Relaxed structures: Pnma SrV2O6(100) on I4/mcm SrS2(100)

2 cells of SrV2O6(100) on 2 of SrS2(100), with [010] along [001]; the film is strained by +4.7% and −2.6% in the plane and −1.2% along its normal. The learned potential PET-MAD placed the film on the substrate, for up to three pairs of terminations. DFT then relaxed up to 6 Å on each side of the interface, with the rest of the substrate held and the rest of the film rigid, and the same atoms of each slab alone.

The interface (96 O, 48 S, 40 Sr and 32 V atoms), relaxed in r2SCAN+rVV10:
216
Lattice="0 7.6353 0 -12.2057 0 0 0 0 53.76" pbc="T T F"
S -11.313 0 7.064
S -5.211 0 7.064
S -6.989 3.818 7.064
S -0.886 3.818 7.064
Sr -9.152 1.91 7.96
Sr -3.05 1.91 7.96
Sr -9.149 5.727 7.959
Sr -3.046 5.727 7.959
S -6.763 0 8.495
S -0.66 0 8.495
S -11.539 3.82 8.499
S -5.436 3.82 8.499
S -9.854 0.002 10.18
S -3.752 0.002 10.18
S -8.451 3.818 10.182
S -2.348 3.818 10.182
Sr -12.202 1.909 10.878
Sr -6.099 1.909 10.878
Sr -6.103 5.726 10.879
Sr 0 5.726 10.879
S -8.374 0.003 11.684
S -2.271 0.003 11.684
S -9.931 3.819 11.684
S -3.828 3.819 11.684
S -11.462 0 13.214
S -5.359 0 13.214
S -6.846 3.818 13.214
S -0.743 3.818 13.214
Sr -9.154 1.909 13.958
Sr -3.051 1.909 13.958
Sr -9.154 5.727 13.958
Sr -3.051 5.727 13.958
S -6.846 0 14.701
S -0.743 0 14.701
S -11.462 3.818 14.701
S -5.359 3.818 14.701
S -9.898 0 16.266
S -3.795 0 16.266
S -8.411 3.818 16.266
S -2.308 3.818 16.266
Sr -6.103 1.909 17.009
Sr 0 1.909 17.009
Sr -6.103 5.727 17.009
Sr 0 5.727 17.009
S -8.411 0 17.753
S -2.308 0 17.753
S -9.898 3.818 17.753
S -3.795 3.818 17.753
S -11.444 0 19.243
S -5.373 0 19.309
S -6.847 3.817 19.319
S -0.768 3.818 19.253
Sr -9.14 1.913 20.093
Sr -3.072 1.911 20.082
Sr -9.14 5.722 20.092
Sr -3.072 5.723 20.082
S -0.736 0 20.717
S -11.465 3.818 20.72
S -6.815 -0.001 20.858
S -5.402 3.817 20.864
S -10.059 0 22.266
S -2.191 3.817 22.295
S -3.636 -0.001 22.379
S -8.629 3.818 22.45
Sr -0.017 1.916 22.999
Sr -0.018 5.719 22.999
Sr -6.081 1.894 23.176
Sr -6.083 5.737 23.176
S -8.497 0 23.625
S -3.746 3.817 23.669
S -2.152 0 23.874
S -10.078 3.818 24
O -6.255 3.815 24.806
O -5.908 7.633 24.865
V -6.457 3.812 26.443
V -6.364 7.628 26.459
O -6.032 1.927 26.729
O -6.032 5.701 26.728
O -7.997 7.631 26.676
O -8.066 3.813 26.767
O -11.152 7.633 27.149
O -11.165 3.815 27.163
Sr -9.463 1.901 27.607
Sr -9.463 5.726 27.605
O -1.378 0 28.246
O -5.535 3.815 28.197
O -1.392 3.818 28.249
O -5.489 7.632 28.182
V -12.001 0.001 28.59
V -5.856 1.924 28.629
V -12.012 3.819 28.596
V -5.857 5.712 28.629
O -11.721 1.905 29.038
O -11.721 5.727 29.038
O -7.328 1.895 29.279
O -7.328 5.73 29.279
O -9.637 7.63 29.342
O -9.65 3.814 29.35
O -4.707 1.914 29.874
O -4.708 5.713 29.873
Sr -3.196 0.002 29.962
Sr -3.153 3.821 30.019
O -1.777 1.892 30.68
O -12.008 3.816 30.657
O -1.777 5.754 30.681
O -11.974 7.634 30.655
V -0.159 1.914 30.982
V -9.473 3.787 31.013
V -0.159 5.74 30.982
V -9.478 7.605 31.009
O -9.933 1.902 31.293
O -9.933 5.717 31.293
O -7.87 3.804 31.355
O -7.877 7.622 31.362
O -4.661 3.773 31.965
O -4.661 7.59 31.965
Sr -6.368 1.886 32.263
Sr -6.368 5.704 32.263
O -0.051 1.916 32.651
O -0.051 5.733 32.651
O -10.197 3.809 32.885
O -10.197 7.627 32.885
O -2.3 0.087 33.049
O -2.3 3.905 33.049
V -9.954 1.823 33.315
V -9.954 5.64 33.315
V -3.851 3.733 33.451
V -3.851 7.55 33.451
O -8.402 1.996 33.716
O -8.402 5.814 33.716
O -4.095 1.901 33.88
O -4.095 5.718 33.88
O -6.158 0.011 34.114
O -6.158 3.829 34.114
Sr -0.265 3.793 34.5
Sr -0.265 7.611 34.5
O -10.762 1.863 34.801
O -10.762 5.681 34.801
O -1.777 1.931 35.471
O -3.793 3.806 35.467
O -1.777 5.749 35.471
O -3.793 7.624 35.467
V -6.397 0.062 35.776
V -3.385 1.817 35.762
V -6.397 3.88 35.776
V -3.385 5.635 35.762
O -5.987 1.895 36.074
O -8.004 3.762 36.063
O -5.987 5.713 36.074
O -8.004 7.579 36.063
O -11.224 0.018 36.738
O -11.224 3.836 36.738
Sr -9.517 1.907 37.035
Sr -9.517 5.724 37.035
O -3.618 1.872 37.425
O -3.618 5.69 37.425
O -5.686 3.8 37.658
O -5.686 7.617 37.658
O -1.381 3.701 37.817
O -1.381 7.519 37.817
V -5.931 1.972 38.089
V -5.931 5.789 38.089
V -12.037 0.062 38.219
V -12.037 3.88 38.219
O -7.481 1.79 38.491
O -7.481 5.607 38.491
O -11.791 1.89 38.65
O -11.791 5.708 38.65
O -9.721 3.779 38.886
O -9.721 7.597 38.886
Sr -3.414 3.816 39.277
Sr -3.414 7.633 39.277
O -5.12 1.928 39.573
O -5.12 5.746 39.573
O -1.922 1.894 40.167
O -12.091 3.797 40.224
O -1.922 5.711 40.167
O -12.091 7.615 40.224
V -0.319 1.933 40.508
V -0.319 5.75 40.508
V -9.555 3.73 40.554
V -9.555 7.548 40.554
O -7.939 3.774 40.833
O -7.939 7.592 40.833
O -9.935 1.892 40.855
O -9.935 5.71 40.855
Sr -6.513 1.876 41.657
O -5.011 3.8 41.699
Sr -6.513 5.693 41.657
O -5.011 7.618 41.699
O -0.126 1.879 42.156
O -2.373 3.759 42.227
O -0.126 5.697 42.156
O -2.373 7.577 42.227
O -10.229 3.796 42.446
O -10.229 7.614 42.446
V -9.966 1.871 42.917
V -3.825 3.711 42.925
V -9.966 5.689 42.917
V -3.825 7.529 42.925
O -8.382 1.878 43.288
O -8.382 5.696 43.288
O -4.152 1.888 43.359
O -4.152 5.706 43.359
Sr -0.367 3.795 43.959
Sr -0.367 7.613 43.959
O -10.831 1.884 44.329
O -10.831 5.702 44.329
O -3.538 3.798 44.772
O -3.538 7.616 44.772
O -1.566 1.884 45.066
O -1.566 5.702 45.066
V -3.246 1.883 45.192
V -3.246 5.701 45.192
O -3.715 1.88 46.693
O -3.715 5.698 46.693

The strained slab of Pnma SrV2O6(100) alone (96 O, 16 Sr and 32 V atoms), relaxed in r2SCAN+rVV10:
144
Lattice="0 7.6353 0 -12.2057 0 0 0 0 35.84" pbc="T T F"
O -6.09 3.815 6.987
O -6.09 7.633 6.988
V -6.544 3.812 8.495
V -6.543 7.629 8.495
O -8.219 3.815 8.639
O -8.218 7.631 8.639
O -6.222 1.91 8.908
O -6.221 5.727 8.908
O -11.178 -0.001 9.358
O -11.178 3.817 9.358
Sr -9.445 1.904 9.721
Sr -9.446 5.722 9.722
O -5.629 3.813 10.328
O -5.628 7.632 10.328
O -1.417 3.817 10.405
O -1.417 7.635 10.405
V -5.967 1.811 10.757
V -12.04 3.814 10.768
V -5.966 5.627 10.756
V -12.04 7.632 10.768
O -11.765 1.91 11.238
O -11.765 5.728 11.237
O -7.421 1.86 11.452
O -9.662 3.813 11.525
O -7.42 5.678 11.452
O -9.661 7.63 11.525
Sr -3.281 0.004 12.042
O -4.781 1.917 11.982
Sr -3.278 3.822 12.044
O -4.78 5.733 11.98
O -12.053 0.003 12.831
O -12.054 3.82 12.831
O -1.853 1.913 12.859
O -1.853 5.733 12.859
V -0.237 1.902 13.131
V -0.237 5.72 13.131
V -9.479 3.77 13.174
V -9.479 7.588 13.174
O -9.923 1.9 13.457
O -7.877 3.797 13.516
O -9.923 5.718 13.457
O -7.878 7.614 13.516
O -4.679 3.775 14.114
O -4.679 7.593 14.114
Sr -6.386 1.888 14.411
Sr -6.386 5.706 14.411
O -0.069 1.918 14.799
O -0.069 5.736 14.799
O -10.215 3.812 15.033
O -10.215 7.629 15.033
O -2.318 0.089 15.197
O -2.318 3.907 15.197
V -9.972 1.825 15.463
V -9.972 5.643 15.463
V -3.869 3.735 15.599
V -3.869 7.553 15.599
O -8.42 1.999 15.864
O -8.42 5.816 15.864
O -4.113 1.903 16.028
O -4.113 5.721 16.028
O -6.176 0.014 16.262
O -6.176 3.832 16.262
Sr -0.283 3.796 16.648
Sr -0.283 7.613 16.648
O -10.781 1.866 16.949
O -10.781 5.684 16.949
O -1.795 1.934 17.619
O -3.811 3.808 17.614
O -1.795 5.751 17.619
O -3.811 7.626 17.614
V -6.415 0.065 17.924
V -3.403 1.82 17.91
V -6.415 3.882 17.924
V -3.403 5.638 17.91
O -6.005 1.898 18.222
O -8.022 3.764 18.211
O -6.005 5.715 18.222
O -8.022 7.582 18.211
O -11.242 0.02 18.886
O -11.242 3.838 18.886
Sr -9.535 1.909 19.183
Sr -9.535 5.727 19.183
O -3.636 1.874 19.573
O -3.636 5.692 19.573
O -5.705 3.802 19.806
O -5.705 7.62 19.806
O -1.399 3.704 19.965
O -1.399 7.521 19.965
V -5.949 1.974 20.237
V -5.949 5.792 20.237
V -12.055 0.065 20.367
V -12.055 3.882 20.367
O -7.499 1.792 20.639
O -7.499 5.61 20.639
O -11.809 1.893 20.798
O -11.809 5.711 20.798
O -9.739 3.781 21.034
O -9.739 7.599 21.034
Sr -3.432 0 21.425
Sr -3.432 3.818 21.425
O -5.138 1.93 21.721
O -5.138 5.748 21.721
O -1.94 1.896 22.315
O -1.94 5.714 22.315
O -12.109 3.8 22.372
O -12.109 7.618 22.372
V -0.337 1.935 22.655
V -9.573 3.733 22.702
V -0.337 5.753 22.655
V -9.573 7.55 22.702
O -9.954 1.895 23.003
O -7.957 3.777 22.981
O -9.954 5.713 23.003
O -7.957 7.595 22.981
Sr -6.531 1.878 23.805
O -5.029 3.803 23.847
Sr -6.531 5.696 23.805
O -5.029 7.62 23.847
O -0.144 1.882 24.304
O -0.144 5.7 24.304
O -2.391 3.761 24.375
O -2.391 7.579 24.375
O -10.247 3.799 24.593
O -10.247 7.617 24.593
V -9.984 1.873 25.065
V -3.844 3.713 25.073
V -9.984 5.691 25.065
V -3.844 7.531 25.073
O -8.4 1.881 25.436
O -8.4 5.698 25.436
O -4.17 1.891 25.507
O -4.17 5.709 25.507
Sr -0.386 3.798 26.107
Sr -0.386 7.615 26.107
O -10.849 1.887 26.477
O -10.849 5.704 26.477
O -3.556 3.801 26.92
O -3.556 7.618 26.92
O -1.584 1.887 27.214
O -1.584 5.705 27.214
V -3.264 1.886 27.34
V -3.264 5.703 27.34
O -3.733 1.882 28.841
O -3.733 5.7 28.841
